Relaxed structures: P-6m2 WN(10-10) on I41/a NbO2(100)

10 cells of WN(10-10) on 1 of NbO2(100), with [0001] along [001]; the film is strained by +3.6% and −3.8% in the plane and +0.2% along its normal. The learned potential PET-MAD placed the film on the substrate, for up to three pairs of terminations. DFT then relaxed up to 6 Å on each side of the interface, with the rest of the substrate held and the rest of the film rigid, and the same atoms of each slab alone.

The slab of I41/a NbO2(100) alone (64 Nb and 128 O atoms), relaxed in r2SCAN+rVV10:
192
Lattice="5.9858 0 0 0 13.6852 0 0 0 40.32" pbc="T T F"
O 5.225 1.68 6.835
O 5.245 8.522 6.834
O 2.247 1.688 6.86
O 2.239 8.528 6.861
O 3.688 3.659 7.949
O 3.689 6.521 7.904
O 0.803 10.501 7.948
O 0.797 13.363 7.9
Nb 3.747 1.511 8.047
Nb 0.73 1.835 7.992
O 0.775 3.794 8.044
O 0.794 6.401 7.999
Nb 0.737 8.352 8.044
Nb 3.754 8.677 7.994
O 3.709 10.637 8.041
O 3.689 13.244 8.002
Nb 5.429 11.939 8.346
Nb 5.046 5.095 8.354
Nb 2.394 5.099 8.524
Nb 2.096 11.942 8.526
O 5.243 1.673 9.449
O 5.228 8.515 9.448
O 2.241 1.684 9.463
O 2.243 8.525 9.463
O 5.508 5.253 10.14
O 4.971 12.094 10.135
O 2.179 5.16 10.338
O 2.309 12 10.34
O 0.789 0.217 11.525
Nb 2.046 1.789 11.499
O 3.749 3.117 11.486
O 3.696 7.058 11.528
Nb 2.44 8.63 11.497
O 0.732 9.96 11.484
O 3.704 0.452 11.555
O 0.727 3.298 11.552
Nb 3.945 5.079 11.55
O 0.78 7.298 11.559
O 3.75 10.142 11.551
Nb 0.543 11.921 11.55
Nb 5.366 1.757 11.721
Nb 5.105 8.603 11.722
Nb 3.858 12.209 11.746
Nb 0.636 5.369 11.751
O 2.236 5.128 12.985
O 2.253 11.971 12.985
O 5.288 5.133 13.141
O 5.187 11.976 13.141
O 2.295 1.71 13.491
O 2.194 8.552 13.491
O 5.229 1.714 13.647
O 5.246 8.557 13.647
Nb 2.424 5.131 14.895
Nb 2.066 11.974 14.895
Nb 3.587 1.562 15.021
Nb 0.927 1.842 15.026
O 3.792 3.596 15.028
O 0.74 3.753 15.023
O 0.733 6.486 15.02
O 3.807 6.674 15.032
Nb 0.902 8.405 15.021
Nb 3.562 8.685 15.026
O 0.698 10.439 15.028
O 3.749 10.595 15.023
O 3.756 13.328 15.02
O 0.683 13.516 15.032
Nb 5.084 5.126 15.175
Nb 5.391 11.969 15.175
O 5.222 1.717 16.38
O 5.253 8.56 16.38
O 2.31 1.705 16.569
O 2.179 8.548 16.569
O 2.179 5.137 16.906
O 2.31 11.98 16.906
O 5.253 5.126 17.094
O 5.222 11.968 17.094
Nb 5.391 1.716 18.3
Nb 5.084 8.559 18.3
O 0.683 0.169 18.443
O 0.698 3.247 18.447
Nb 3.562 5.001 18.449
O 3.807 7.011 18.443
O 3.792 10.089 18.447
Nb 0.927 11.843 18.449
O 3.756 0.357 18.454
O 3.749 3.09 18.452
Nb 0.902 5.28 18.454
O 0.733 7.2 18.454
O 0.74 9.933 18.452
Nb 3.587 12.123 18.454
Nb 2.066 1.711 18.579
Nb 2.424 8.554 18.579
O 5.246 5.128 19.827
O 5.229 11.971 19.827
O 2.194 5.133 19.984
O 2.295 11.976 19.984
O 5.187 1.71 20.333
O 5.288 8.552 20.333
O 2.253 1.714 20.49
O 2.236 8.557 20.49
Nb 5.059 5.131 21.738
Nb 5.416 11.974 21.738
Nb 3.895 1.562 21.864
Nb 0.569 1.842 21.869
O 3.69 3.596 21.87
O 0.756 3.753 21.866
O 0.763 6.486 21.863
O 3.676 6.674 21.875
Nb 0.595 8.405 21.864
Nb 3.92 8.685 21.869
O 0.799 10.439 21.87
O 3.733 10.595 21.866
O 3.726 13.328 21.863
O 0.814 13.516 21.875
Nb 2.398 5.126 22.018
Nb 2.091 11.969 22.018
O 2.26 1.717 23.223
O 2.229 8.56 23.223
O 5.172 1.705 23.411
O 5.303 8.548 23.411
O 5.303 5.137 23.749
O 5.172 11.98 23.749
O 2.229 5.126 23.937
O 2.26 11.968 23.937
Nb 2.091 1.716 25.142
Nb 2.398 8.559 25.142
O 0.814 0.169 25.285
O 3.726 0.357 25.297
O 3.733 3.09 25.294
O 0.799 3.247 25.29
Nb 3.92 5.001 25.291
Nb 0.595 5.28 25.296
O 3.676 7.011 25.285
O 0.763 7.2 25.297
O 0.756 9.933 25.294
O 3.69 10.089 25.29
Nb 0.569 11.843 25.291
Nb 3.895 12.123 25.296
Nb 5.416 1.711 25.422
Nb 5.059 8.554 25.422
O 2.236 5.128 26.67
O 2.253 11.971 26.67
O 5.288 5.133 26.827
O 5.187 11.976 26.827
O 2.295 1.71 27.176
O 2.194 8.552 27.176
O 5.229 1.714 27.333
O 5.246 8.557 27.333
Nb 0.914 1.829 28.649
Nb 2.373 5.131 28.622
Nb 3.576 8.672 28.649
Nb 2.114 11.975 28.621
Nb 3.571 1.592 28.679
Nb 0.919 8.435 28.679
O 3.782 3.59 28.804
O 0.733 3.779 28.787
Nb 5.066 5.131 28.841
O 0.736 6.48 28.805
O 3.783 6.672 28.78
O 0.707 10.433 28.803
O 3.754 10.622 28.786
Nb 5.407 11.973 28.842
O 3.752 13.323 28.805
O 0.702 13.515 28.78
O 5.252 1.709 30.077
O 5.223 8.552 30.076
O 2.208 1.718 30.232
O 2.283 8.562 30.232
O 2.286 5.13 30.868
O 5.244 5.124 30.874
O 2.2 11.975 30.864
O 5.228 11.967 30.876
Nb 5.112 1.701 31.902
Nb 5.366 8.546 31.901
Nb 2.403 1.701 32.086
Nb 2.088 8.547 32.086
Nb 3.644 11.822 32.244
O 3.777 0.242 32.346
Nb 0.82 4.979 32.25
O 0.718 7.089 32.349
O 0.745 0.412 32.365
O 0.737 2.998 32.353
O 3.774 3.159 32.372
Nb 3.792 5.264 32.396
O 3.75 7.256 32.364
O 3.76 9.843 32.352
O 0.719 10.004 32.373
Nb 0.671 12.106 32.405
O 2.258 5.129 33.494
O 5.304 5.127 33.479
O 2.22 11.972 33.493
O 5.157 11.968 33.485
